Relaxed structures from a DFT study of Zn at the coincidence interface of Mo(110) with Al-terminated α-Al2O3(0001)

They can include metastable forms and reference structures, such as a clean host or a free molecule. Learned potentials proposed many of the starting structures, and made any amorphous part.

A periodic cell (Al32Mo70O48Zn), relaxed in r2SCAN with the first 27 atoms held:
151
Lattice="6.3667 5.1451 0 -5.4572 7.7176 0 0.1768 0.0924 24.0714" pbc="T T T"
O 5.239 6.445 20.442
O 1.099 3.025 20.467
O 3.167 4.872 20.519
O 0.704 5.77 20.513
O -1.648 6.896 20.548
O 0.429 8.667 20.546
O -2.083 9.647 20.523
O 0.149 11.355 20.457
O -1.373 4.248 20.568
O 2.981 7.551 20.59
O -4.165 8.044 20.561
O 2.474 10.257 20.609
Al -0.515 2.808 21.089
Al 4.003 3.462 21.083
Al -3.272 6.664 21.111
Al 1.34 7.282 21.09
Mo -1.256 5.036 23.339
Mo 3.264 7.663 23.337
Mo 2.335 2.534 23.378
Mo 1.412 5.126 23.393
Mo -4.881 7.73 23.399
Mo 2.358 10.253 23.37
Mo 4.191 5.142 23.454
Mo -2.11 7.685 23.47
Mo -0.348 10.283 23.501
Mo 0.545 7.733 23.584
Mo -0.367 2.527 23.663
Mo 1.318 1.166 1.513
Mo -2.368 3.765 1.492
Mo 0.397 3.778 1.537
Mo 3.093 3.75 1.479
Mo -3.243 6.322 1.474
Mo -0.534 6.31 1.527
Mo 2.204 6.335 1.498
Mo -1.449 8.92 1.54
Mo 1.321 8.902 1.532
Mo 0.402 11.472 1.487
Mo 4.902 6.301 1.567
Mo -0.518 2.479 3.743
Mo 2.21 2.477 3.75
Mo -1.435 5.046 3.735
Mo 1.303 5.046 3.742
Mo 4.029 5.044 3.738
Mo -5.058 7.62 3.745
Mo -2.336 7.619 3.749
Mo 0.392 7.621 3.749
Mo -0.52 10.2 3.74
Mo 2.21 10.198 3.741
Mo 3.115 7.631 3.754
Mo 1.303 1.204 5.956
Mo -2.33 3.773 5.968
Mo 0.399 3.784 5.969
Mo 3.14 3.78 5.979
Mo -3.23 6.344 5.964
Mo 2.219 6.346 5.962
Mo 4.935 6.344 5.964
Mo -0.501 6.356 5.968
Mo -1.425 8.922 5.973
Mo 1.301 8.919 5.982
Mo 0.407 11.483 5.966
Mo -5.059 7.655 8.149
Mo -0.509 2.498 8.177
Mo 2.254 2.514 8.187
Mo -1.414 5.074 8.195
Mo 1.321 5.084 8.191
Mo 4.042 5.066 8.165
Mo -2.316 7.641 8.18
Mo 0.412 7.649 8.168
Mo 3.126 7.632 8.203
Mo -0.494 10.211 8.211
Mo 2.221 10.201 8.199
Mo 1.244 1.195 10.333
Mo 0.492 11.591 10.32
Mo -2.316 3.787 10.387
Mo 0.482 3.813 10.372
Mo 3.129 3.77 10.449
Mo 2.235 6.336 10.368
Mo -3.197 6.408 10.425
Mo -0.481 6.387 10.409
Mo -1.409 8.893 10.418
Mo 4.922 6.361 10.454
Mo 1.356 8.933 10.496
Zn -0.512 10.492 12.255
Mo 2.128 1.997 12.403
Mo -0.482 2.629 12.35
Mo -1.363 5.062 12.376
Mo 2.418 10.386 12.447
Al 2.943 7.712 12.853
Al 6.071 5.116 13.135
Al 1.675 4.663 13.15
Al -1.044 8.294 13.306
O 0.456 1.566 13.926
O 0.007 4.353 13.943
O 2.303 6.219 13.876
O 4.409 7.621 13.936
O -2.349 5.578 14.042
O -0.233 6.956 14.046
O -2.69 8.342 14.019
O 1.876 8.796 13.963
O 1.59 11.56 13.998
O 2.439 3.269 14.084
O 4.586 4.957 14.066
O -0.473 9.886 14.108
Al 4.036 3.506 14.993
Al -3.279 6.797 14.982
Al 1.272 7.343 14.98
Al -0.568 2.883 15.057
Al 3.779 6.198 15.233
Al -0.855 5.658 15.307
Al 1.023 10.075 15.286
Al 1.926 1.783 15.356
O 0.881 3.044 16.198
O -1.377 4.078 16.158
O 3.182 4.694 16.157
O 0.748 5.941 16.158
O 5.298 6.621 16.175
O -1.847 6.929 16.222
O 2.74 7.514 16.166
O -4.11 7.935 16.15
O 0.474 8.521 16.191
O -1.987 9.837 16.225
O 2.559 10.479 16.19
O 0.01 11.37 16.217
Al 1.614 4.588 17.065
Al 6.141 5.212 17.058
Al -1.125 8.439 17.1
Al 3.409 9.07 17.054
Al -0.448 2.831 17.628
Al 4.099 3.461 17.587
Al -3.19 6.676 17.601
Al 1.359 7.336 17.579
O 0.408 1.416 18.343
O 4.758 5.019 18.33
O 2.475 3.376 18.359
O 0.213 4.388 18.35
O -2.343 5.292 18.402
O 2.219 5.953 18.368
O -0.259 7.21 18.385
O 4.291 7.885 18.378
O -2.528 8.224 18.381
O 2.04 8.867 18.383
O -0.52 9.767 18.378
O 1.568 11.711 18.385
Al 1.908 1.757 19.404
Al -0.794 5.642 19.418
Al 3.758 6.282 19.39
Al 1.003 10.106 19.422
Al 1.649 4.522 19.636
Al 6.166 5.147 19.641
Al -1.104 8.384 19.684
Al 3.472 9.049 19.681

A periodic cell (Al32Mo69O48Zn), relaxed in r2SCAN with the first 27 atoms held:
150
Lattice="6.3667 5.1451 0 -5.4572 7.7176 0 0.1768 0.0924 24.0714" pbc="T T T"
O 5.239 6.445 20.442
O 1.099 3.025 20.467
O 3.167 4.872 20.519
O 0.704 5.77 20.513
O -1.648 6.896 20.548
O 0.429 8.667 20.546
O -2.083 9.647 20.523
O 0.149 11.355 20.457
O -1.373 4.248 20.568
O 2.981 7.551 20.59
O -4.165 8.044 20.561
O 2.474 10.257 20.609
Al -0.515 2.808 21.089
Al 4.003 3.462 21.083
Al -3.272 6.664 21.111
Al 1.34 7.282 21.09
Mo -1.256 5.036 23.339
Mo 3.264 7.663 23.337
Mo 2.335 2.534 23.378
Mo 1.412 5.126 23.393
Mo -4.881 7.73 23.399
Mo 2.358 10.253 23.37
Mo 4.191 5.142 23.454
Mo -2.11 7.685 23.47
Mo -0.348 10.283 23.501
Mo 0.545 7.733 23.584
Mo -0.367 2.527 23.663
Mo 1.297 1.149 1.519
Mo -2.388 3.748 1.498
Mo 3.074 3.734 1.487
Mo 0.377 3.765 1.548
Mo -3.261 6.307 1.481
Mo -0.553 6.296 1.531
Mo 2.185 6.318 1.504
Mo -1.469 8.904 1.545
Mo 1.3 8.887 1.541
Mo 0.382 11.458 1.493
Mo 4.881 6.288 1.569
Mo 2.168 2.45 3.76
Mo -0.558 2.457 3.757
Mo -1.472 5.027 3.757
Mo 1.266 5.022 3.752
Mo 3.991 5.02 3.751
Mo -5.097 7.594 3.758
Mo -2.377 7.595 3.758
Mo 0.356 7.594 3.759
Mo 3.079 7.605 3.769
Mo -0.561 10.173 3.756
Mo 2.174 10.174 3.752
Mo 1.239 1.165 5.981
Mo -2.389 3.732 5.99
Mo 0.341 3.736 5.988
Mo 3.077 3.746 5.991
Mo -3.297 6.305 5.988
Mo -0.569 6.309 5.983
Mo 2.155 6.312 5.987
Mo 4.878 6.303 5.988
Mo -1.48 8.881 5.983
Mo 1.245 8.883 6.002
Mo 0.344 11.445 5.982
Mo 2.173 2.448 8.2
Mo -0.595 2.452 8.225
Mo -1.482 5.02 8.218
Mo 1.253 5.036 8.214
Mo 3.963 5.013 8.191
Mo -5.17 7.59 8.201
Mo -2.403 7.592 8.196
Mo 0.335 7.606 8.205
Mo 3.068 7.582 8.237
Mo -0.586 10.168 8.217
Mo 2.152 10.165 8.224
Mo 1.165 1.076 10.368
Mo 0.442 3.757 10.386
Mo -3.31 6.327 10.377
Mo -0.577 6.319 10.436
Mo 2.166 6.293 10.392
Mo 1.159 8.813 10.416
Mo 0.338 11.404 10.375
Mo 3.074 3.684 10.481
Mo -2.439 3.78 10.493
Mo 4.854 6.289 10.494
Mo -1.505 8.88 10.472
Mo 2.12 1.956 12.396
Mo -0.5 2.606 12.369
Mo -1.372 5.023 12.394
Zn 1.997 10.252 12.499
Al 2.983 7.697 12.892
Al 1.691 4.663 13.173
Al 6.108 5.126 13.206
Al -0.919 8.464 13.301
O 2.329 6.215 13.874
O 1.903 8.771 13.896
O 1.661 11.569 13.941
O 0.467 1.583 13.956
O 2.48 3.264 14.037
O 0.048 4.351 13.953
O -0.198 7.034 14.028
O 4.433 7.637 13.967
O -2.627 8.382 13.984
O 4.608 4.997 14.07
O -2.228 5.582 14.054
O -0.379 9.959 14.08
Al 4.09 3.5 14.925
Al -3.218 6.798 14.914
Al 1.29 7.365 14.97
Al -0.537 2.899 15.075
Al -0.817 5.688 15.288
Al 3.803 6.199 15.257
Al 1.036 10.11 15.27
Al 1.963 1.787 15.35
O 3.202 4.685 16.143
O 0.777 5.955 16.149
O -4.078 7.93 16.121
O 0.918 3.048 16.197
O -1.34 4.089 16.175
O 5.322 6.633 16.191
O -1.818 6.946 16.212
O 2.765 7.525 16.156
O 0.512 8.539 16.194
O -1.953 9.846 16.208
O 2.588 10.482 16.161
O 0.037 11.396 16.208
Al 3.429 9.085 17.042
Al 1.633 4.593 17.056
Al 6.17 5.217 17.051
Al -1.101 8.451 17.085
Al -0.439 2.838 17.626
Al 4.11 3.472 17.553
Al -3.173 6.685 17.566
Al 1.373 7.347 17.569
O 0.421 1.421 18.34
O 0.227 4.393 18.35
O 4.771 5.024 18.326
O 2.491 3.381 18.357
O -2.335 5.302 18.395
O 2.23 5.959 18.362
O -0.245 7.216 18.383
O 4.301 7.89 18.383
O -2.516 8.231 18.372
O 2.053 8.876 18.381
O -0.511 9.778 18.372
O 1.587 11.719 18.376
Al 1.917 1.762 19.393
Al -0.79 5.646 19.408
Al 3.765 6.284 19.382
Al 1.007 10.112 19.41
Al 1.653 4.523 19.63
Al 6.169 5.148 19.633
Al -1.101 8.386 19.673
Al 3.475 9.051 19.673

A periodic cell (Al32Mo69O48Zn), relaxed in r2SCAN with the first 27 atoms held:
150
Lattice="6.3667 5.1451 0 -5.4572 7.7176 0 0.1768 0.0924 24.0714" pbc="T T T"
O 5.239 6.445 20.442
O 1.099 3.025 20.467
O 3.167 4.872 20.519
O 0.704 5.77 20.513
O -1.648 6.896 20.548
O 0.429 8.667 20.546
O -2.083 9.647 20.523
O 0.149 11.355 20.457
O -1.373 4.248 20.568
O 2.981 7.551 20.59
O -4.165 8.044 20.561
O 2.474 10.257 20.609
Al -0.515 2.808 21.089
Al 4.003 3.462 21.083
Al -3.272 6.664 21.111
Al 1.34 7.282 21.09
Mo -1.256 5.036 23.339
Mo 3.264 7.663 23.337
Mo 2.335 2.534 23.378
Mo 1.412 5.126 23.393
Mo -4.881 7.73 23.399
Mo 2.358 10.253 23.37
Mo 4.191 5.142 23.454
Mo -2.11 7.685 23.47
Mo -0.348 10.283 23.501
Mo 0.545 7.733 23.584
Mo -0.367 2.527 23.663
Mo 1.311 1.154 1.522
Mo 3.09 3.739 1.486
Mo -2.371 3.755 1.502
Mo 0.395 3.771 1.541
Mo -3.246 6.312 1.477
Mo -0.538 6.302 1.53
Mo 2.201 6.325 1.502
Mo -1.455 8.91 1.544
Mo 1.317 8.892 1.538
Mo 0.397 11.462 1.493
Mo 4.898 6.292 1.571
Mo -1.443 5.027 3.748
Mo 4.021 5.028 3.748
Mo 2.204 10.181 3.75
Mo -0.527 2.456 3.762
Mo 2.201 2.458 3.758
Mo 1.294 5.026 3.751
Mo -5.063 7.6 3.753
Mo -2.343 7.6 3.762
Mo 0.386 7.602 3.759
Mo 3.108 7.611 3.764
Mo -0.527 10.182 3.755
Mo 1.293 1.174 5.979
Mo -2.342 3.748 5.983
Mo 0.391 3.752 5.985
Mo 3.123 3.75 5.997
Mo -3.245 6.32 5.985
Mo -0.51 6.327 5.982
Mo 2.219 6.314 5.983
Mo 4.937 6.317 5.98
Mo -1.437 8.895 5.982
Mo 1.293 8.888 5.994
Mo 0.388 11.457 5.987
Mo -0.531 2.453 8.198
Mo 2.22 2.464 8.21
Mo -1.421 5.036 8.206
Mo 4.026 5.017 8.219
Mo 1.3 5.052 8.216
Mo -5.087 7.601 8.197
Mo -2.322 7.604 8.196
Mo 0.401 7.621 8.178
Mo 3.121 7.593 8.223
Mo -0.506 10.169 8.217
Mo 2.208 10.177 8.21
Mo 1.237 1.149 10.352
Mo -2.338 3.756 10.417
Mo 0.474 3.803 10.4
Mo 3.193 3.778 10.403
Mo 2.231 6.29 10.385
Mo -3.23 6.366 10.395
Mo -0.517 6.38 10.423
Mo -1.448 8.91 10.404
Mo 0.435 11.463 10.444
Mo 4.958 6.318 10.508
Mo 1.319 8.904 10.489
Zn 2.423 2.056 12.43
Mo -0.432 2.638 12.361
Mo -1.416 5.054 12.389
Mo 2.288 10.333 12.414
Al 2.988 7.695 12.873
Al 1.672 4.686 13.179
Al 6.084 5.16 13.23
Al -0.984 8.447 13.347
O 0.008 4.354 13.915
O 2.303 6.238 13.87
O 1.914 8.805 13.922
O 0.407 1.6 13.989
O 2.487 3.285 13.979
O -0.226 7.011 14.017
O 4.411 7.646 13.961
O -2.663 8.349 14.034
O 1.612 11.578 13.971
O 4.581 5.006 14.075
O -2.308 5.571 14.074
O -0.402 9.948 14.08
Al 4.061 3.504 14.917
Al -3.249 6.823 14.953
Al 1.27 7.365 14.968
Al -0.563 2.879 15.067
Al 1.931 1.786 15.283
Al -0.853 5.68 15.302
Al 3.784 6.207 15.259
Al 1.005 10.108 15.286
O 3.179 4.691 16.139
O 0.753 5.95 16.139
O -4.105 7.938 16.141
O 0.9 3.054 16.176
O -1.362 4.087 16.167
O 5.29 6.638 16.212
O -1.837 6.937 16.23
O 2.739 7.527 16.161
O 0.483 8.533 16.187
O -1.987 9.853 16.196
O 2.559 10.487 16.179
O 0.013 11.398 16.209
Al 1.613 4.586 17.047
Al 3.411 9.086 17.044
Al 6.149 5.221 17.055
Al -1.131 8.459 17.081
Al 4.09 3.473 17.546
Al -0.451 2.833 17.619
Al -3.191 6.686 17.58
Al 1.359 7.345 17.571
O 0.41 1.423 18.346
O 0.216 4.391 18.346
O 4.758 5.021 18.33
O 2.477 3.379 18.355
O -2.346 5.301 18.4
O 2.219 5.958 18.362
O -0.256 7.215 18.384
O 4.291 7.892 18.384
O -2.526 8.231 18.377
O 2.04 8.874 18.382
O -0.524 9.778 18.367
O 1.572 11.716 18.385
Al 1.912 1.765 19.391
Al -0.794 5.646 19.407
Al 3.761 6.284 19.379
Al 1.001 10.113 19.407
Al 1.651 4.524 19.625
Al 6.166 5.149 19.634
Al -1.103 8.385 19.672
Al 3.472 9.051 19.674

A periodic cell (Al32Mo70O48Zn), relaxed in r2SCAN with the first 27 atoms held:
151
Lattice="6.3667 5.1451 0 -5.4572 7.7176 0 0.1768 0.0924 24.0714" pbc="T T T"
O 5.239 6.445 20.442
O 1.099 3.025 20.467
O 3.167 4.872 20.519
O 0.704 5.77 20.513
O -1.648 6.896 20.548
O 0.429 8.667 20.546
O -2.083 9.647 20.523
O 0.149 11.355 20.457
O -1.373 4.248 20.568
O 2.981 7.551 20.59
O -4.165 8.044 20.561
O 2.474 10.257 20.609
Al -0.515 2.808 21.089
Al 4.003 3.462 21.083
Al -3.272 6.664 21.111
Al 1.34 7.282 21.09
Mo -1.256 5.036 23.339
Mo 3.264 7.663 23.337
Mo 2.335 2.534 23.378
Mo 1.412 5.126 23.393
Mo -4.881 7.73 23.399
Mo 2.358 10.253 23.37
Mo 4.191 5.142 23.454
Mo -2.11 7.685 23.47
Mo -0.348 10.283 23.501
Mo 0.545 7.733 23.584
Mo -0.367 2.527 23.663
Mo 1.303 1.148 1.513
Mo -2.384 3.748 1.493
Mo 3.078 3.733 1.48
Mo 0.383 3.762 1.539
Mo -3.257 6.307 1.473
Mo -0.548 6.294 1.524
Mo 2.189 6.318 1.498
Mo -1.464 8.903 1.54
Mo 1.306 8.887 1.535
Mo 0.388 11.457 1.488
Mo 4.886 6.285 1.565
Mo 2.181 2.447 3.748
Mo -0.548 2.45 3.743
Mo -1.463 5.02 3.736
Mo 1.275 5.019 3.741
Mo 4.001 5.016 3.738
Mo -5.088 7.589 3.746
Mo -2.365 7.589 3.747
Mo -0.55 10.171 3.743
Mo 2.181 10.171 3.743
Mo 0.364 7.592 3.75
Mo 3.087 7.6 3.754
Mo 1.26 1.151 5.959
Mo -2.377 3.731 5.968
Mo 0.352 3.741 5.964
Mo 3.091 3.737 5.974
Mo -3.278 6.303 5.967
Mo -0.548 6.314 5.967
Mo 2.176 6.303 5.967
Mo 4.895 6.299 5.964
Mo -1.467 8.876 5.969
Mo 1.257 8.875 5.978
Mo 0.359 11.437 5.971
Mo -0.563 2.448 8.16
Mo 2.18 2.432 8.153
Mo -1.468 5.028 8.188
Mo 1.26 5.041 8.191
Mo 3.985 5.003 8.167
Mo -5.134 7.574 8.179
Mo -2.373 7.579 8.192
Mo 0.361 7.593 8.173
Mo 3.069 7.582 8.204
Mo -0.551 10.147 8.208
Mo 2.159 10.16 8.197
Mo 1.206 1.104 10.338
Mo 3.035 3.616 10.377
Mo -2.393 3.753 10.38
Mo 0.402 3.759 10.351
Mo -3.281 6.323 10.404
Mo -0.547 6.33 10.443
Mo 2.183 6.267 10.4
Mo 4.915 6.351 10.396
Mo -1.475 8.856 10.439
Mo 0.396 11.444 10.445
Mo 1.26 8.863 10.484
Zn 3.986 4.916 12.237
Mo -0.525 2.582 12.331
Mo 2.125 1.994 12.375
Mo -1.463 4.997 12.385
Mo 2.184 10.252 12.396
Al 2.941 7.675 12.851
Al 1.567 4.688 13.164
Al 6.283 5.12 13.183
Al -0.933 8.462 13.284
O 2.31 6.208 13.924
O 4.408 7.615 13.946
O 0.469 1.593 13.958
O 2.462 3.309 14.034
O -0.02 4.369 13.964
O -0.2 7.048 14.04
O -2.64 8.392 13.991
O 1.935 8.797 13.965
O 1.665 11.541 14.015
O 4.669 4.985 14.056
O -2.259 5.591 14.088
O -0.379 9.956 14.082
Al 4.081 3.479 14.953
Al -3.204 6.813 14.963
Al 1.278 7.374 14.997
Al -0.561 2.897 15.062
Al 1.947 1.797 15.344
Al -0.826 5.685 15.292
Al 3.776 6.225 15.283
Al 1.037 10.11 15.3
O 3.204 4.694 16.135
O -4.084 7.944 16.131
O 0.904 3.057 16.188
O -1.353 4.082 16.181
O 0.765 5.958 16.161
O 5.311 6.628 16.179
O -1.817 6.95 16.231
O 2.755 7.531 16.182
O 0.504 8.547 16.213
O -1.964 9.852 16.207
O 2.583 10.494 16.203
O 0.028 11.403 16.213
Al 1.629 4.596 17.057
Al 6.168 5.227 17.061
Al -1.109 8.456 17.098
Al 3.425 9.09 17.063
Al -0.444 2.849 17.624
Al 4.111 3.478 17.571
Al -3.176 6.682 17.591
Al 1.368 7.35 17.589
O 0.416 1.429 18.337
O 4.767 5.03 18.328
O 2.487 3.385 18.352
O 0.225 4.397 18.351
O -2.334 5.301 18.407
O 2.23 5.959 18.364
O -0.25 7.22 18.392
O 4.3 7.891 18.386
O -2.52 8.235 18.378
O 2.049 8.877 18.394
O -0.514 9.781 18.374
O 1.58 11.725 18.383
Al 1.912 1.762 19.399
Al -0.79 5.646 19.418
Al 3.763 6.286 19.389
Al 1.006 10.11 19.42
Al 1.652 4.524 19.632
Al 6.167 5.149 19.64
Al -1.103 8.385 19.682
Al 3.474 9.05 19.683

A periodic cell (Al32Mo69O48Zn), relaxed in r2SCAN with the first 27 atoms held:
150
Lattice="6.3667 5.1451 0 -5.4572 7.7176 0 0.1768 0.0924 24.0714" pbc="T T T"
O 5.239 6.445 20.442
O 1.099 3.025 20.467
O 3.167 4.872 20.519
O 0.704 5.77 20.513
O -1.648 6.896 20.548
O 0.429 8.667 20.546
O -2.083 9.647 20.523
O 0.149 11.355 20.457
O -1.373 4.248 20.568
O 2.981 7.551 20.59
O -4.165 8.044 20.561
O 2.474 10.257 20.609
Al -0.515 2.808 21.089
Al 4.003 3.462 21.083
Al -3.272 6.664 21.111
Al 1.34 7.282 21.09
Mo -1.256 5.036 23.339
Mo 3.264 7.663 23.337
Mo 2.335 2.534 23.378
Mo 1.412 5.126 23.393
Mo -4.881 7.73 23.399
Mo 2.358 10.253 23.37
Mo 4.191 5.142 23.454
Mo -2.11 7.685 23.47
Mo -0.348 10.283 23.501
Mo 0.545 7.733 23.584
Mo -0.367 2.527 23.663
Mo 1.309 1.152 1.519
Mo 3.085 3.736 1.489
Mo -2.376 3.751 1.501
Mo 0.391 3.766 1.544
Mo -3.249 6.31 1.481
Mo -0.54 6.296 1.53
Mo 2.197 6.321 1.504
Mo -1.455 8.906 1.545
Mo 1.314 8.89 1.541
Mo 0.395 11.459 1.496
Mo 4.895 6.286 1.57
Mo -1.445 5.021 3.748
Mo -0.529 2.455 3.759
Mo 2.201 2.453 3.759
Mo 1.292 5.024 3.756
Mo 4.018 5.024 3.753
Mo -5.071 7.596 3.761
Mo -2.352 7.593 3.759
Mo 0.379 7.597 3.764
Mo 3.105 7.605 3.765
Mo -0.534 10.176 3.757
Mo 2.199 10.174 3.754
Mo 1.283 1.162 5.974
Mo -2.355 3.743 5.993
Mo 0.382 3.737 5.986
Mo 3.114 3.745 6
Mo -3.247 6.311 5.979
Mo -0.522 6.323 5.985
Mo 2.206 6.308 5.991
Mo 4.914 6.304 5.985
Mo -1.447 8.889 5.989
Mo 1.284 8.885 5.994
Mo 0.382 11.444 5.976
Mo -0.53 2.447 8.195
Mo 2.221 2.455 8.223
Mo -1.431 5.027 8.203
Mo 1.295 5.046 8.213
Mo 4.044 4.993 8.22
Mo -5.09 7.591 8.177
Mo -2.351 7.604 8.203
Mo 0.384 7.614 8.184
Mo 3.1 7.594 8.22
Mo -0.521 10.167 8.236
Mo 2.164 10.179 8.24
Mo 1.167 1.06 10.372
Mo -2.338 3.732 10.395
Mo 0.462 3.761 10.384
Mo 2.213 6.284 10.382
Mo -3.193 6.37 10.409
Mo -0.493 6.376 10.403
Mo 3.055 3.667 10.471
Mo 4.867 6.328 10.477
Mo -1.406 8.937 10.45
Mo 1.356 8.883 10.496
Zn 0.402 11.458 10.552
Mo 2.133 1.963 12.393
Mo -0.475 2.601 12.372
Mo -1.398 5.058 12.373
Mo 2.422 10.334 12.417
Al 2.965 7.7 12.867
Al 1.684 4.668 13.147
Al 6.07 5.161 13.194
Al -0.932 8.472 13.288
O 0.005 4.352 13.904
O 2.302 6.226 13.864
O 1.9 8.796 13.949
O 1.627 11.596 13.914
O 0.455 1.59 13.976
O 2.454 3.276 14.041
O -0.234 7.017 14.01
O 4.416 7.633 13.952
O -2.641 8.388 13.985
O 4.581 4.997 14.062
O -2.32 5.585 14.061
O -0.401 9.958 14.084
Al 4.074 3.504 14.923
Al -3.257 6.833 14.94
Al 1.267 7.357 14.967
Al -0.565 2.899 15.069
Al 1.941 1.808 15.344
Al -0.857 5.691 15.288
Al 3.782 6.204 15.25
Al 1.013 10.091 15.267
O 3.186 4.69 16.141
O 0.749 5.948 16.134
O -4.102 7.95 16.124
O 0.891 3.062 16.193
O -1.369 4.099 16.156
O 5.299 6.639 16.191
O -1.843 6.952 16.212
O 2.743 7.521 16.161
O 0.487 8.529 16.193
O -1.974 9.852 16.21
O 2.558 10.498 16.167
O 0.024 11.399 16.202
Al 3.409 9.089 17.039
Al 1.617 4.598 17.053
Al 6.15 5.222 17.051
Al -1.12 8.456 17.088
Al -0.448 2.838 17.628
Al 4.098 3.474 17.552
Al -3.186 6.685 17.579
Al 1.361 7.35 17.57
O 0.413 1.423 18.34
O 0.215 4.395 18.348
O 4.761 5.025 18.326
O 2.479 3.383 18.354
O -2.343 5.302 18.395
O 2.219 5.961 18.36
O -0.256 7.216 18.382
O 4.292 7.893 18.379
O -2.525 8.231 18.374
O 2.043 8.878 18.379
O -0.52 9.779 18.37
O 1.575 11.721 18.378
Al 1.912 1.763 19.396
Al -0.793 5.646 19.411
Al 3.76 6.284 19.383
Al 1.002 10.111 19.412
Al 1.651 4.523 19.629
Al 6.167 5.148 19.635
Al -1.103 8.386 19.676
Al 3.473 9.051 19.674

A periodic cell (Al32Mo69O48Zn), relaxed in r2SCAN with the first 27 atoms held:
150
Lattice="6.3667 5.1451 0 -5.4572 7.7176 0 0.1768 0.0924 24.0714" pbc="T T T"
O 5.239 6.445 20.442
O 1.099 3.025 20.467
O 3.167 4.872 20.519
O 0.704 5.77 20.513
O -1.648 6.896 20.548
O 0.429 8.667 20.546
O -2.083 9.647 20.523
O 0.149 11.355 20.457
O -1.373 4.248 20.568
O 2.981 7.551 20.59
O -4.165 8.044 20.561
O 2.474 10.257 20.609
Al -0.515 2.808 21.089
Al 4.003 3.462 21.083
Al -3.272 6.664 21.111
Al 1.34 7.282 21.09
Mo -1.256 5.036 23.339
Mo 3.264 7.663 23.337
Mo 2.335 2.534 23.378
Mo 1.412 5.126 23.393
Mo -4.881 7.73 23.399
Mo 2.358 10.253 23.37
Mo 4.191 5.142 23.454
Mo -2.11 7.685 23.47
Mo -0.348 10.283 23.501
Mo 0.545 7.733 23.584
Mo -0.367 2.527 23.663
Mo 1.306 1.15 1.519
Mo 3.082 3.739 1.487
Mo -2.382 3.754 1.496
Mo 0.389 3.767 1.542
Mo -3.254 6.312 1.477
Mo -0.546 6.298 1.532
Mo 2.193 6.322 1.504
Mo -1.463 8.907 1.545
Mo 1.308 8.888 1.54
Mo 0.39 11.459 1.493
Mo 4.892 6.292 1.572
Mo -1.452 5.029 3.745
Mo 4.008 5.019 3.749
Mo -0.543 10.178 3.75
Mo -0.547 2.455 3.754
Mo 2.187 2.456 3.765
Mo 1.281 5.025 3.754
Mo -5.079 7.597 3.757
Mo -2.359 7.598 3.76
Mo 0.37 7.604 3.76
Mo 3.095 7.608 3.767
Mo 2.188 10.178 3.755
Mo 1.269 1.171 5.976
Mo -2.364 3.739 5.98
Mo 0.367 3.748 5.981
Mo 3.109 3.75 5.989
Mo -3.271 6.312 5.983
Mo -0.544 6.321 5.98
Mo 2.189 6.313 5.965
Mo 4.918 6.312 5.981
Mo -1.456 8.889 5.994
Mo 1.262 8.886 5.99
Mo 0.36 11.454 5.996
Mo -0.552 2.455 8.204
Mo 2.201 2.464 8.205
Mo -1.448 5.038 8.209
Mo 1.271 5.038 8.171
Mo 3.962 5.043 8.23
Mo -5.117 7.594 8.205
Mo -2.369 7.599 8.199
Mo 0.409 7.597 8.203
Mo 3.105 7.602 8.18
Mo -0.543 10.168 8.222
Mo 2.182 10.171 8.212
Mo 1.223 1.126 10.351
Mo -2.395 3.69 10.419
Mo 0.477 3.829 10.397
Mo -3.272 6.329 10.396
Mo -0.575 6.34 10.425
Zn 2.195 6.297 10.434
Mo 0.386 11.451 10.438
Mo 3.123 3.651 10.46
Mo 4.942 6.296 10.485
Mo -1.466 8.886 10.451
Mo 1.259 8.931 10.48
Mo 2.129 2.013 12.389
Mo -0.496 2.591 12.355
Mo -1.429 5.034 12.374
Mo 2.246 10.291 12.406
Al 2.985 7.716 12.888
Al 1.661 4.653 13.19
Al 6.055 5.104 13.151
Al -0.934 8.468 13.284
O 2.301 6.232 13.818
O 0.456 1.58 13.937
O 0 4.366 13.932
O -0.218 7.034 14.019
O 4.425 7.627 13.962
O -2.639 8.392 13.98
O 1.927 8.802 13.964
O 1.621 11.584 13.954
O 2.456 3.275 14.071
O 4.582 4.996 14.073
O -2.298 5.589 14.06
O -0.386 9.954 14.084
Al 4.083 3.5 14.932
Al -3.244 6.83 14.93
Al 1.275 7.357 14.971
Al -0.55 2.896 15.066
Al 1.952 1.799 15.343
Al -0.847 5.688 15.282
Al 3.8 6.198 15.258
Al 1.02 10.101 15.291
O 3.191 4.691 16.146
O 0.761 5.946 16.132
O -4.092 7.946 16.124
O 0.901 3.054 16.193
O -1.359 4.091 16.163
O 5.313 6.636 16.191
O -1.833 6.949 16.212
O 2.753 7.514 16.154
O 0.5 8.53 16.201
O -1.963 9.848 16.212
O 2.571 10.494 16.178
O 0.027 11.397 16.214
Al 3.419 9.085 17.042
Al 1.622 4.595 17.055
Al 6.161 5.221 17.055
Al -1.114 8.451 17.089
Al -0.445 2.838 17.625
Al 4.103 3.473 17.559
Al -3.18 6.681 17.575
Al 1.366 7.348 17.573
O 0.416 1.423 18.341
O 0.22 4.394 18.347
O 4.764 5.025 18.328
O 2.483 3.381 18.356
O -2.338 5.3 18.397
O 2.223 5.96 18.361
O -0.252 7.214 18.383
O 4.295 7.89 18.38
O -2.521 8.23 18.374
O 2.048 8.875 18.381
O -0.516 9.777 18.373
O 1.58 11.721 18.379
Al 1.913 1.762 19.396
Al -0.792 5.645 19.411
Al 3.762 6.284 19.383
Al 1.004 10.111 19.413
Al 1.651 4.523 19.63
Al 6.168 5.148 19.635
Al -1.103 8.385 19.676
Al 3.474 9.05 19.675
